Relaxed structures from a DFT study of CH3CH(C)OH adsorbed on Co(0001)

They can include metastable forms and reference structures, such as a clean host or a free molecule. Learned potentials proposed many of the starting structures, and made any amorphous part.

A slab (C3Co64H5O, net moment 102.3 μB), relaxed in rev-vdW-DF2 with the first 32 atoms held:
73
Lattice="9.913 0 0 -4.9565 8.5849 0 0 0 22.5" pbc="T T F"
Co 0 1.431 6
Co 2.478 1.431 6
Co 4.957 1.431 6
Co 7.435 1.431 6
Co -1.239 3.577 6
Co 1.239 3.577 6
Co 3.717 3.577 6
Co 6.196 3.577 6
Co -2.478 5.723 6
Co 0 5.723 6
Co 2.478 5.723 6
Co 4.957 5.723 6
Co -3.717 7.87 6
Co -1.239 7.87 6
Co 1.239 7.87 6
Co 3.717 7.87 6
Co 1.239 0.715 8.001
Co 3.717 0.715 8.001
Co 6.196 0.715 8.001
Co 8.674 0.715 8.001
Co 0 2.862 8.001
Co 2.478 2.862 8.001
Co 4.957 2.862 8.001
Co 7.435 2.862 8.001
Co -1.239 5.008 8.001
Co 1.239 5.008 8.001
Co 3.717 5.008 8.001
Co 6.196 5.008 8.001
Co -2.478 7.154 8.001
Co 0 7.154 8.001
Co 2.478 7.154 8.001
Co 4.957 7.154 8.001
Co 0.008 1.427 10.032
Co 2.482 1.433 10.04
Co 4.961 1.427 10.039
Co 7.44 1.438 10.036
Co -1.241 3.569 10.039
Co 1.253 3.569 10.031
Co 3.728 3.575 10.044
Co -2.471 5.721 10.04
Co 0.006 5.717 10.037
Co 2.484 5.72 10.039
Co 4.964 5.716 10.044
Co -3.717 7.866 10.041
Co -1.234 7.867 10.038
Co 1.248 7.866 10.037
Co 3.731 7.86 10.03
Co 6.201 3.574 10.05
Co 1.258 0.705 12.04
Co 3.711 0.713 11.98
Co 6.206 0.711 11.976
Co 8.648 0.688 12.003
Co 0.008 2.892 12.011
Co 2.499 2.869 11.982
Co 4.961 2.85 11.986
Co 7.428 2.865 12
Co -1.231 5.001 11.979
Co 1.24 5 11.973
Co 3.716 5.009 11.985
Co 6.206 5.009 11.986
Co 4.959 7.134 11.982
Co -2.48 7.162 11.98
Co 0.005 7.153 11.978
Co 2.486 7.159 11.978
C -0.029 1.432 13.191
H 7.796 1.275 14.594
C -0.162 1.465 14.696
H 0.597 3.465 15.005
H 0.051 0.438 15.062
O 8.423 1.851 15.077
H 1.837 2.182 15.126
C 0.796 2.444 15.361
H 0.654 2.411 16.45

A slab (C3Co64H5O, net moment 102.3 μB), relaxed in rev-vdW-DF2 with the first 32 atoms held:
73
Lattice="9.913 0 0 -4.9565 8.5849 0 0 0 22.5" pbc="T T F"
Co 0 1.431 6
Co 2.478 1.431 6
Co 4.957 1.431 6
Co 7.435 1.431 6
Co -1.239 3.577 6
Co 1.239 3.577 6
Co 3.717 3.577 6
Co 6.196 3.577 6
Co -2.478 5.723 6
Co 0 5.723 6
Co 2.478 5.723 6
Co 4.957 5.723 6
Co -3.717 7.87 6
Co -1.239 7.87 6
Co 1.239 7.87 6
Co 3.717 7.87 6
Co 1.239 0.715 8.001
Co 3.717 0.715 8.001
Co 6.196 0.715 8.001
Co 8.674 0.715 8.001
Co 0 2.862 8.001
Co 2.478 2.862 8.001
Co 4.957 2.862 8.001
Co 7.435 2.862 8.001
Co -1.239 5.008 8.001
Co 1.239 5.008 8.001
Co 3.717 5.008 8.001
Co 6.196 5.008 8.001
Co -2.478 7.154 8.001
Co 0 7.154 8.001
Co 2.478 7.154 8.001
Co 4.957 7.154 8.001
Co 0.006 1.429 10.039
Co 2.486 1.425 10.037
Co 4.962 1.427 10.039
Co 7.442 1.423 10.044
Co -1.238 3.573 10.04
Co 1.244 3.574 10.038
Co 3.726 3.574 10.038
Co 6.21 3.569 10.031
Co -2.47 5.718 10.032
Co 0.004 5.725 10.041
Co 2.484 5.718 10.04
Co 4.963 5.729 10.039
Co -3.721 7.861 10.036
Co -1.224 7.862 10.03
Co 1.249 7.867 10.044
Co 3.723 7.866 10.05
Co 1.248 0.708 11.977
Co 3.717 0.706 11.978
Co 6.195 0.716 11.985
Co 8.686 0.717 11.986
Co 7.44 2.84 11.982
Co 0 2.868 11.98
Co 2.482 2.858 11.978
Co 4.965 2.865 11.974
Co -1.219 4.996 12.038
Co 1.232 5.005 11.98
Co 3.728 5.004 11.979
Co 6.174 4.986 12.012
Co 2.482 7.145 11.986
Co -2.468 7.19 12.004
Co 0.02 7.162 11.982
Co 4.95 7.158 12
C -2.49 5.747 13.191
H -3.419 7.62 14.6
C -2.579 5.844 14.697
H 6.009 4.165 15.012
H -2.164 3.76 15.122
H -1.586 6.188 15.056
O -3.589 6.785 15.083
C 6.99 4.518 15.363
H 6.952 4.657 16.453

A slab (C3Co64H5O, net moment 102.3 μB), relaxed in rev-vdW-DF2 with the first 32 atoms held:
73
Lattice="9.913 0 0 -4.9565 8.5849 0 0 0 22.5" pbc="T T F"
Co 0 1.431 6
Co 2.478 1.431 6
Co 4.957 1.431 6
Co 7.435 1.431 6
Co -1.239 3.577 6
Co 1.239 3.577 6
Co 3.717 3.577 6
Co 6.196 3.577 6
Co -2.478 5.723 6
Co 0 5.723 6
Co 2.478 5.723 6
Co 4.957 5.723 6
Co -3.717 7.87 6
Co -1.239 7.87 6
Co 1.239 7.87 6
Co 3.717 7.87 6
Co 1.239 0.715 8.001
Co 3.717 0.715 8.001
Co 6.196 0.715 8.001
Co 8.674 0.715 8.001
Co 0 2.862 8.001
Co 2.478 2.862 8.001
Co 4.957 2.862 8.001
Co 7.435 2.862 8.001
Co -1.239 5.008 8.001
Co 1.239 5.008 8.001
Co 3.717 5.008 8.001
Co 6.196 5.008 8.001
Co -2.478 7.154 8.001
Co 0 7.154 8.001
Co 2.478 7.154 8.001
Co 4.957 7.154 8.001
Co -0.002 1.423 10.039
Co 2.492 1.423 10.031
Co 4.967 1.429 10.044
Co -1.232 3.575 10.04
Co 1.246 3.571 10.037
Co 3.723 3.574 10.039
Co 6.203 3.57 10.044
Co -2.478 5.72 10.041
Co 0.005 5.72 10.038
Co 2.487 5.72 10.037
Co 4.97 5.714 10.03
Co -3.709 7.866 10.032
Co -1.235 7.871 10.04
Co 1.244 7.865 10.039
Co 3.722 7.877 10.036
Co 7.44 1.428 10.05
Co 1.247 0.746 12.011
Co 3.738 0.722 11.982
Co 6.2 0.704 11.986
Co 8.666 0.719 12.001
Co 0.008 2.855 11.979
Co 2.479 2.853 11.973
Co 4.955 2.863 11.984
Co 7.445 2.863 11.986
Co -1.241 5.016 11.98
Co 1.244 5.007 11.978
Co 3.725 5.013 11.978
Co 6.198 4.987 11.982
Co -2.459 7.144 12.04
Co 2.489 7.15 11.976
Co 4.931 7.127 12.003
Co -0.006 7.152 11.98
C -3.747 7.87 13.191
H 4.078 7.704 14.594
C -3.881 7.904 14.696
H 1.822 1.324 15.005
H 3.071 0.048 15.124
H -3.662 6.879 15.062
O 4.703 8.283 15.077
C 2.029 0.304 15.361
H 1.887 0.27 16.45

A slab (C3Co64H5O, net moment 102.4 μB), relaxed in rev-vdW-DF2 with the first 32 atoms held:
73
Lattice="9.913 0 0 -4.9565 8.5849 0 0 0 22.5" pbc="T T F"
Co 0 1.431 6
Co 2.478 1.431 6
Co 4.957 1.431 6
Co 7.435 1.431 6
Co -1.239 3.577 6
Co 1.239 3.577 6
Co 3.717 3.577 6
Co 6.196 3.577 6
Co -2.478 5.723 6
Co 0 5.723 6
Co 2.478 5.723 6
Co 4.957 5.723 6
Co -3.717 7.87 6
Co -1.239 7.87 6
Co 1.239 7.87 6
Co 3.717 7.87 6
Co 1.239 0.715 8.001
Co 3.717 0.715 8.001
Co 6.196 0.715 8.001
Co 8.674 0.715 8.001
Co 0 2.862 8.001
Co 2.478 2.862 8.001
Co 4.957 2.862 8.001
Co 7.435 2.862 8.001
Co -1.239 5.008 8.001
Co 1.239 5.008 8.001
Co 3.717 5.008 8.001
Co 6.196 5.008 8.001
Co -2.478 7.154 8.001
Co 0 7.154 8.001
Co 2.478 7.154 8.001
Co 4.957 7.154 8.001
Co 0.005 1.43 10.032
Co 2.486 1.435 10.032
Co 4.962 1.427 10.039
Co 7.44 1.436 10.032
Co -1.237 3.568 10.04
Co 1.249 3.567 10.04
Co 3.726 3.576 10.044
Co 6.199 3.576 10.045
Co -2.471 5.719 10.039
Co 0.007 5.717 10.039
Co 2.482 5.72 10.041
Co 4.962 5.718 10.049
Co -3.719 7.86 10.036
Co -1.234 7.867 10.037
Co 1.248 7.866 10.037
Co 3.732 7.861 10.038
Co 1.272 0.7 12.003
Co 3.712 0.711 11.979
Co 6.207 0.713 11.976
Co 8.651 0.694 12.011
Co 0.007 2.882 12.04
Co 2.499 2.866 11.982
Co 4.961 2.852 11.985
Co 7.424 2.868 11.983
Co -1.231 4.997 11.981
Co 1.238 4.996 11.979
Co 3.716 5.008 11.986
Co 6.208 5.009 11.986
Co 4.962 7.137 11.999
Co -2.475 7.159 11.976
Co 0.003 7.151 11.978
Co 2.484 7.157 11.977
C 0.013 1.407 13.192
H -3.718 8.311 14.604
C 0.049 1.289 14.698
H 7.862 0.877 15.003
H 0.806 2.017 15.06
H 8.294 2.61 15.114
O -4.534 8.547 15.091
C 8.621 1.589 15.357
H 8.721 1.493 16.447

A slab (C3Co64H5O, net moment 102.6 μB), relaxed in rev-vdW-DF2 with the first 32 atoms held:
73
Lattice="9.913 0 0 -4.9565 8.5849 0 0 0 22.5" pbc="T T F"
Co 0 1.431 6
Co 2.478 1.431 6
Co 4.957 1.431 6
Co 7.435 1.431 6
Co -1.239 3.577 6
Co 1.239 3.577 6
Co 3.717 3.577 6
Co 6.196 3.577 6
Co -2.478 5.723 6
Co 0 5.723 6
Co 2.478 5.723 6
Co 4.957 5.723 6
Co -3.717 7.87 6
Co -1.239 7.87 6
Co 1.239 7.87 6
Co 3.717 7.87 6
Co 1.239 0.715 8.001
Co 3.717 0.715 8.001
Co 6.196 0.715 8.001
Co 8.674 0.715 8.001
Co 0 2.862 8.001
Co 2.478 2.862 8.001
Co 4.957 2.862 8.001
Co 7.435 2.862 8.001
Co -1.239 5.008 8.001
Co 1.239 5.008 8.001
Co 3.717 5.008 8.001
Co 6.196 5.008 8.001
Co -2.478 7.154 8.001
Co 0 7.154 8.001
Co 2.478 7.154 8.001
Co 4.957 7.154 8.001
Co 0.006 1.429 10.036
Co 2.484 1.428 10.037
Co 4.962 1.429 10.044
Co 7.439 1.429 10.045
Co -1.232 3.572 10.034
Co 1.245 3.574 10.04
Co 3.722 3.572 10.034
Co 6.202 3.571 10.025
Co -2.475 5.718 10.05
Co 0.008 5.72 10.032
Co 2.483 5.721 10.033
Co 4.964 5.718 10.048
Co -3.711 7.87 10.047
Co -1.227 7.87 10.02
Co 1.245 7.868 10.046
Co 3.717 7.871 10.015
Co 1.243 0.724 11.996
Co 3.716 0.704 11.975
Co 6.202 0.714 11.988
Co 8.684 0.702 11.974
Co 0.001 2.858 11.976
Co 2.484 2.859 11.977
Co 4.967 2.874 11.977
Co 7.435 2.872 11.98
Co -1.225 4.999 11.977
Co 1.244 5.009 11.974
Co 3.71 4.999 11.981
Co -0.006 7.15 11.975
Co 4.958 7.149 12.027
Co -2.475 7.151 12.035
Co 2.497 7.151 11.977
Co 6.2 5.016 12.068
C 6.181 6.46 13.264
H 4.946 8.128 14.643
C -3.763 6.582 14.764
H -1.667 7.031 15.049
H 5.41 5.84 15.133
H -2.072 5.292 15.186
O -4.164 7.902 15.154
C -2.413 6.311 15.418
H -2.507 6.42 16.507
